Relaxed structures from a DFT study of randomly placed W vacancies in WSi2 (I4/mmm); 12.2 per 100 lattice sites, or 37% of the W sites

They can include metastable forms, forms that only their symmetry keeps from distorting, and reference structures, such as a clean host or a free molecule. Many lattices were held, and may come from another functional. Learned potentials proposed many of the starting structures, and made any amorphous part.

A periodic cell (126 Si and 40 W atoms), relaxed in PBEsol with the lattice free:
166
Lattice="-11.1105 4.6838 3.9649 6.2762 9.2787 7.8335 1.5963 7.7672 -11.8186" pbc="T T T"
Si -0.043 9.13 -10.547
Si -1.672 10.718 -9.154
Si -4.618 10.788 -9.158
Si 1.584 10.821 -9.188
Si 2.035 8.188 -8.812
W -0.006 9.245 -7.867
W 0.029 12.385 -7.856
W 3.158 12.363 -7.896
Si 1.29 7.216 -6.627
Si -1.63 7.706 -6.613
Si 1.724 10.72 -6.621
Si -4.703 10.818 -6.592
Si -1.586 10.822 -6.599
Si -8.231 11.279 -6.624
Si 4.731 13.904 -6.508
Si -4.682 13.986 -6.541
Si -6.386 9.197 -5.354
Si -6.235 12.396 -5.276
Si -0.078 5.814 -5.177
Si 0.111 9.219 -5.232
Si 3.136 9.238 -5.219
Si -3.093 9.319 -5.205
Si 0.294 12.14 -5.187
Si 3.125 12.445 -5.191
Si -3.012 12.513 -5.208
Si -6.397 15.439 -5.199
Si -3.078 15.47 -5.162
Si -0.114 15.563 -5.172
Si 3.339 15.599 -5.159
W -1.552 7.647 -3.97
W 1.591 7.558 -4.005
W -4.714 7.766 -3.972
W -4.698 10.839 -3.973
W -1.527 10.806 -3.953
W -7.859 10.865 -4.031
W 1.584 14.129 -3.962
W -4.721 13.972 -3.925
W -4.796 17.073 -3.861
W -1.689 17.171 -3.868
Si -9.513 9.26 -3.001
Si 6.71 15.944 -2.967
Si 3.155 9.292 -2.884
Si -0.334 12.818 -2.872
Si -6.405 9.195 -2.847
Si -0.017 3.303 -2.679
Si -0.054 5.945 -2.701
Si 0.309 9.435 -2.659
Si 3.444 12.808 -2.745
Si -6.509 15.368 -2.718
Si -0.144 15.565 -2.69
Si 3.039 18.479 -2.725
Si -3.125 6.15 -2.63
Si -3.1 9.264 -2.633
Si -6.375 12.439 -2.635
Si -3.156 12.41 -2.624
Si -3.077 15.484 -2.585
Si 2.494 16.142 -2.509
Si -3.303 18.728 -2.53
Si 1.569 7.503 -1.47
Si -7.89 10.653 -1.354
Si -1.525 10.87 -1.358
Si 1.524 13.822 -1.443
Si 4.8 14.144 -1.367
Si -4.799 4.722 -1.308
Si -4.736 7.829 -1.286
Si -1.405 7.843 -1.322
Si -4.806 10.775 -1.337
Si -4.749 13.971 -1.261
Si 4.847 16.722 -1.284
Si -1.427 20.02 -1.316
Si -1.638 4.632 -1.232
Si 1.583 4.622 -1.238
Si -7.966 8.103 -1.224
Si 4.305 10.613 -1.234
Si -1.61 14.103 -1.238
Si -4.904 16.488 -1.229
Si 0.922 11.29 -1.123
Si -1.603 17.598 -1.121
Si 0.859 16.909 -0.899
W 6.162 12.377 -0.188
W -3.206 3.029 0.03
W -0.013 3.081 0.021
W -3.16 6.226 0.028
W -0.014 6.175 0.026
W -6.347 6.323 0.009
W -3.096 9.345 -0.002
W -6.346 12.297 -0.011
W -3.157 12.416 -0.01
W 2.981 12.356 -0.023
W 2.957 15.436 -0.039
Si -1.346 10.9 1.073
Si 4.65 13.97 1.067
Si -1.458 7.87 1.201
Si 1.515 7.947 1.221
Si 1.537 10.513 1.231
Si 4.614 10.822 1.249
Si -1.285 13.725 1.217
Si -5.242 16.4 1.18
Si -1.809 17.121 1.197
Si -7.916 4.738 1.326
Si -4.727 4.705 1.344
Si 1.572 4.669 1.349
Si -4.744 7.876 1.302
Si -7.921 7.979 1.294
Si -7.884 10.605 1.255
Si -4.779 10.795 1.308
Si 1.24 13.922 1.259
Si -4.748 13.995 1.254
Si 1.806 17.274 1.261
Si -1.642 4.588 1.355
Si -3.36 18.635 2.357
Si 6.229 12.577 2.525
Si -9.554 6.243 2.634
Si 3.144 6.213 2.642
Si -6.318 6.257 2.626
Si 3.121 9.305 2.639
Si -3.229 12.422 2.614
Si -6.423 12.482 2.611
Si 3.036 12.472 2.578
Si 3.072 15.387 2.602
Si -0.187 15.632 2.585
Si -3.188 15.655 2.564
Si -3.045 6.337 2.674
Si -0.081 6.278 2.662
Si -6.313 9.336 2.742
Si -2.961 9.407 2.763
Si -0.199 12.212 2.784
Si -0.39 9.231 2.978
W -7.875 4.661 3.926
W 1.477 10.804 3.925
W 4.697 10.942 3.866
W -4.826 14.024 3.921
W -1.67 14.02 3.902
W 1.445 13.959 3.922
W -4.709 4.677 3.953
W 1.554 7.735 3.954
W -7.909 7.772 4.005
W -4.711 7.787 3.973
W 4.705 7.802 3.957
W -7.936 10.913 3.983
W -4.784 10.901 3.977
Si -9.574 6.133 5.112
Si -3.008 6.307 5.209
Si 3.132 9.388 5.161
Si -3.165 12.392 5.227
Si -6.44 12.548 5.213
Si 3.101 12.455 5.186
Si -3.205 15.71 5.165
Si -0.135 15.659 5.192
Si -0.041 6.22 5.252
Si -6.336 9.301 5.334
Si -3.244 9.401 5.333
Si -0.108 12.381 5.251
Si -0.014 9.177 5.434
Si 4.74 10.81 6.508
Si -4.753 14.049 6.541
Si -1.669 14.055 6.537
Si 4.36 7.957 6.624
Si -1.611 10.817 6.6
Si 1.494 10.765 6.574
Si -4.866 10.932 6.596
W -0.068 12.451 7.843
W -3.236 15.653 7.843
W -3.227 12.462 7.882
Si -1.485 10.764 9.061
Si -4.802 14.011 9.18

A periodic cell (126 Si and 40 W atoms), relaxed in PBEsol with the lattice free:
166
Lattice="-10.8351 4.7459 3.9832 6.1656 9.4714 7.9165 -1.5316 7.8929 -11.8818" pbc="T T T"
Si -4.634 11.085 -9.202
Si -7.753 11.091 -9.144
Si -1.169 7.634 -8.947
Si -1.961 10.685 -8.907
W -6.163 9.515 -7.865
W 0.079 9.599 -7.877
W -6.22 12.689 -7.831
Si -10.89 11.222 -6.682
Si -1.453 7.915 -6.585
Si -4.516 7.989 -6.632
Si -4.563 11.073 -6.595
Si -1.454 11.177 -6.566
Si -7.784 11.096 -6.542
Si 2.019 14.041 -6.496
Si -4.675 14.282 -6.522
Si -1.437 14.26 -6.527
Si -3.053 6.309 -5.254
Si -6.175 9.484 -5.268
Si -3.022 9.487 -5.266
Si 0.09 9.52 -5.273
Si 0.125 6.314 -5.241
Si -9.406 9.565 -5.208
Si -6.237 12.693 -5.218
Si -3.098 12.697 -5.244
Si 0.142 12.685 -5.236
Si -9.043 12.965 -5.202
Si -6.169 15.813 -5.229
Si -3.064 15.847 -5.213
Si -0.063 15.909 -5.033
W -1.507 4.717 -3.97
W -4.607 7.897 -3.983
W -1.484 7.897 -3.963
W -7.74 11.055 -3.95
W -4.614 11.054 -3.954
W -7.739 7.906 -3.934
W -1.484 11.095 -3.932
W 1.644 11.055 -3.914
W -4.664 14.216 -3.878
W -1.548 14.228 -3.892
W 1.603 14.274 -3.922
Si -6.444 15.749 -2.791
Si 0.24 6.142 -2.712
Si -9.383 9.576 -2.707
Si -8.992 15.853 -2.697
Si -6.169 6.332 -2.643
Si -3.037 6.277 -2.551
Si -6.159 9.462 -2.623
Si -3.076 9.463 -2.645
Si 0.105 9.467 -2.627
Si -6.252 12.641 -2.625
Si -3.088 12.617 -2.592
Si 3.157 12.638 -2.571
Si 0.061 12.659 -2.593
Si -9.115 12.789 -2.648
Si -3.078 15.866 -2.624
Si -0.018 15.86 -2.584
Si 3.195 15.943 -2.615
Si -3.016 18.937 -2.593
Si -5.017 4.391 -1.384
Si -4.605 7.823 -1.352
Si -1.379 7.998 -1.439
Si -1.465 4.509 -1.288
Si -10.768 7.922 -1.304
Si -7.825 7.901 -1.31
Si -7.762 10.967 -1.307
Si -4.559 11.078 -1.273
Si 1.57 14.279 -1.323
Si -4.774 17.348 -1.296
Si -1.426 10.936 -1.246
Si 1.607 10.983 -1.246
Si -1.635 14.139 -1.244
Si -7.596 14.239 -1.189
Si -4.692 14.212 -1.242
Si -1.563 17.39 -1.227
Si 1.639 17.499 -1.247
Si 1.986 8.535 -1.09
Si -7.522 17.26 -1.07
Si 0.963 4.587 -0.834
W -3.235 3.185 -0.001
W -9.303 6.233 -0.042
W -6.192 9.388 -0.007
W -3.081 9.391 0.031
W 3.078 12.634 0.011
W -9.206 12.654 0.026
W 0.014 12.652 -0.01
W -3.157 15.795 0.03
W -0.014 15.81 0.031
W 3.123 15.79 0.033
W -6.176 12.507 0.056
W -6.175 19.028 0.062
W -3.118 18.952 0.071
Si -1.532 7.328 0.696
Si -1.303 1.656 1.115
Si -4.652 7.538 1.066
Si -2.016 5.058 1.243
Si -10.724 7.947 1.162
Si -7.995 10.749 1.175
Si -1.843 11.328 1.172
Si -4.429 13.903 1.232
Si -7.588 4.823 1.305
Si -4.901 4.766 1.283
Si -7.987 8.004 1.254
Si 1.426 8.641 1.28
Si 1.505 11.026 1.31
Si -1.58 14.169 1.31
Si 1.552 14.217 1.341
Si 4.657 14.2 1.346
Si -7.363 14.395 1.252
Si -4.74 17.313 1.333
Si -4.609 10.998 1.35
Si -1.612 17.366 1.377
Si 0.327 4.837 1.764
Si -0.987 9.245 1.966
Si 3.642 8.803 2.516
Si -9.522 6.167 2.62
Si -5.969 9.067 2.623
Si 0.097 12.508 2.621
Si -0.014 15.812 2.633
Si -6.701 12.046 2.654
Si 2.947 12.518 2.681
Si -3.213 15.703 2.69
Si -6.127 18.988 2.731
Si -6.131 6.455 2.843
Si -3.234 6.454 2.849
Si -3.399 9.092 2.765
Si -3.123 12.586 2.765
Si 0.566 6.947 2.899
Si -5.998 15.406 3.024
W -7.893 7.892 3.848
W 4.574 10.948 3.883
W -4.682 10.964 3.944
W -1.543 14.198 3.943
W -7.784 4.808 3.981
W -1.516 4.824 4.002
W 1.542 14.246 3.978
W -4.661 17.353 3.998
W 1.74 4.927 4.058
W -1.495 7.886 4.076
Si -7.022 10.181 4.593
Si -5.661 13.343 4.568
Si 0.565 9.08 4.908
Si -0.045 12.349 4.946
Si -9.565 6.265 5.225
Si -2.845 9.726 5.234
Si 2.866 9.67 5.233
Si -3.144 15.667 5.237
Si -6.209 6.62 5.314
Si -2.951 12.444 5.271
Si 3.017 12.551 5.251
Si -6.258 15.882 5.353
Si -8.328 8.165 6.252
Si -4.852 10.902 6.536
Si 4.819 11.086 6.584
Si -4.644 14.038 6.641
Si -1.374 14.157 6.622
Si 4.677 8.047 6.714
Si 1.101 10.901 6.72
Si -1.379 10.986 6.761
Si -7.314 11.123 6.851
W -3.147 9.498 7.947
W -3.041 12.59 7.917
W 3.121 9.585 7.982
Si -4.81 14.008 9.106
Si -4.757 11.116 9.223
Si 1.359 11.112 9.261
Si -3.089 12.672 10.567

A periodic cell (126 Si and 40 W atoms), relaxed in PBEsol with the lattice free:
166
Lattice="-4.7819 -4.6072 11.9087 -9.5658 9.2137 -0.0013 -6.3382 -9.1759 -7.9063" pbc="T T T"
Si -8.04 -7.731 -6.66
Si -11.044 -4.39 -6.568
Si -14.328 -1.543 -6.645
Si -9.52 -5.999 -5.263
Si -12.674 -0.188 -5.336
Si -15.923 -0.073 -5.287
Si -6.345 -6.177 -5.171
Si -12.751 -2.856 -5.216
Si -9.544 -2.734 -5.088
W -7.939 -4.491 -3.97
W -14.332 1.419 -4.002
W -11.099 1.39 -3.965
W -7.967 -7.67 -3.931
W -11.11 -7.617 -3.929
W -4.787 -4.654 -3.933
W -11.136 -4.466 -3.893
Si -15.704 -0.357 -2.851
Si -12.663 -0.332 -2.86
Si -9.551 -9.16 -2.667
Si -15.896 -2.928 -2.707
Si -9.447 -0.212 -2.711
Si -6.385 -0.057 -2.65
Si -9.512 3.006 -2.742
Si -6.376 -6.213 -2.63
Si -12.795 -6.133 -2.643
Si -9.512 -6.073 -2.611
Si -3.193 -3.162 -2.57
Si -6.359 -3.011 -2.638
Si -12.74 -2.833 -2.598
Si -9.638 -2.789 -2.622
Si -12.781 2.917 -2.635
Si -8.057 -4.506 -1.382
Si -11.201 1.256 -1.359
Si -8.171 -10.532 -1.302
Si -7.432 -8.101 -1.301
Si -4.811 -4.71 -1.291
Si -11.172 -4.557 -1.286
Si -14.374 -4.459 -1.278
Si -1.697 -1.529 -1.259
Si -4.683 1.474 -1.272
Si -7.892 1.559 -1.32
Si -11.138 4.504 -1.298
Si -7.871 -1.58 -1.249
Si -4.643 -1.467 -1.223
Si -14.445 1.368 -1.192
Si -10.995 -7.539 -1.145
Si -11.216 -1.351 -1.065
Si -14.2 -1.104 -1.03
Si -8.278 4.211 -1.002
W -12.718 2.947 -0.05
W -6.462 6.101 -0.061
W -9.535 -12.194 0.041
W -15.867 -6.058 0.013
W -3.207 -3.152 0.012
W -9.575 -3.045 0.022
W -9.398 0.004 0.02
W -6.323 -0.037 0.042
W -9.602 6.075 0.03
W -9.585 9.182 0
W -12.655 -9.129 0.055
W -12.784 -6.074 0.051
W -6.382 -3.246 0.054
W -12.796 -2.939 0.07
W -6.293 3.061 0.05
Si -8.741 -7.216 0.468
Si -10.587 1.97 0.989
Si -14.611 -7.917 1.09
Si -5.269 -5.242 1.139
Si -8.146 -4.86 1.226
Si -11.167 -4.574 1.21
Si -11.1 -10.62 1.302
Si -17.682 -4.711 1.269
Si -14.407 -4.435 1.33
Si -14.649 -1.621 1.337
Si -4.782 -1.599 1.307
Si -17.27 -1.543 1.257
Si -1.733 -1.53 1.269
Si -4.677 1.482 1.293
Si -7.942 1.643 1.266
Si -11.114 4.512 1.321
Si -7.909 -1.637 1.388
Si -11.466 -1.057 1.408
Si -12.924 0.953 1.433
Si -7.939 4.594 1.398
Si -11.061 -7.339 1.487
Si -8.04 -8.671 2.369
Si -12.981 3.34 2.514
Si -6.705 -6.613 2.599
Si -13.318 -6.444 2.61
Si -16.018 -6.178 2.595
Si -3.312 -3.229 2.619
Si -9.511 0.027 2.608
Si -3.215 -0.012 2.647
Si -14.89 0.537 2.61
Si -9.636 6.111 2.648
Si -9.635 -12.036 2.728
Si -12.938 -8.835 2.747
Si -6.302 -3.279 2.693
Si -9.595 -3.07 2.65
Si -12.697 -2.997 2.689
Si -6.436 0.074 2.69
Si -6.307 3.108 2.672
Si -16.003 -3.003 2.76
Si -9.498 2.7 2.987
Si -10.321 -5.614 3.248
Si -12.628 0.398 3.814
W -8.009 -4.739 3.949
W -4.789 -1.589 3.943
W -1.689 -1.615 3.899
W -11.192 4.505 3.944
W -14.284 -10.62 4.008
W -17.543 -4.571 3.964
W -14.345 -4.58 3.968
W -11.09 -1.558 3.978
W -14.403 -1.489 4.01
W -7.938 -1.541 3.991
W -17.559 -1.427 4.039
W -8.004 4.628 3.973
Si -12.181 -5.718 4.83
Si -13.605 3.679 4.768
Si -9.489 0.309 5.007
Si -15.82 -6.293 5.099
Si -12.318 -9.442 5.229
Si -9.694 -9.085 5.221
Si -6.426 -6.465 5.193
Si -15.947 0.161 5.211
Si -9.245 -6.595 5.27
Si -3.231 -3.186 5.288
Si -15.933 -3.078 5.342
Si -9.577 -3.091 5.28
Si -6.335 -3.123 5.273
Si -19.135 -3.004 5.269
Si -12.712 -2.985 5.291
Si -6.412 0.088 5.266
Si -9.803 2.993 5.411
Si -12.484 1.841 5.619
Si -11.358 -7.415 6.618
Si -14.244 -4.791 6.595
Si -7.93 -4.653 6.592
Si -17.522 -1.557 6.614
Si -14.316 -1.515 6.622
Si -7.951 -1.503 6.616
Si -4.734 -1.454 6.636
Si -11.117 -1.356 6.592
Si -7.975 1.533 6.608
Si -11.154 -4.642 6.719
Si -10.864 4.928 6.718
Si -7.936 -7.789 6.78
Si -14.437 1.421 6.767
Si -4.667 -4.75 6.885
Si -10.868 1.055 7.149
W -12.685 -3.061 7.925
W -6.327 -3.092 7.907
W -9.537 -3.019 7.92
W -6.375 -6.191 8.012
W -9.512 -6.13 7.975
W -15.942 -0.097 8
Si -7.936 -1.513 9.249
Si -4.728 -4.653 9.3
Si -7.912 -4.538 9.268
Si -11.072 -1.451 9.275
Si -11.857 0.995 9.327
Si -14.307 1.486 9.298
Si -6.135 -2.833 10.643
Si -12.78 3.043 10.578
Si -9.557 0.092 10.671
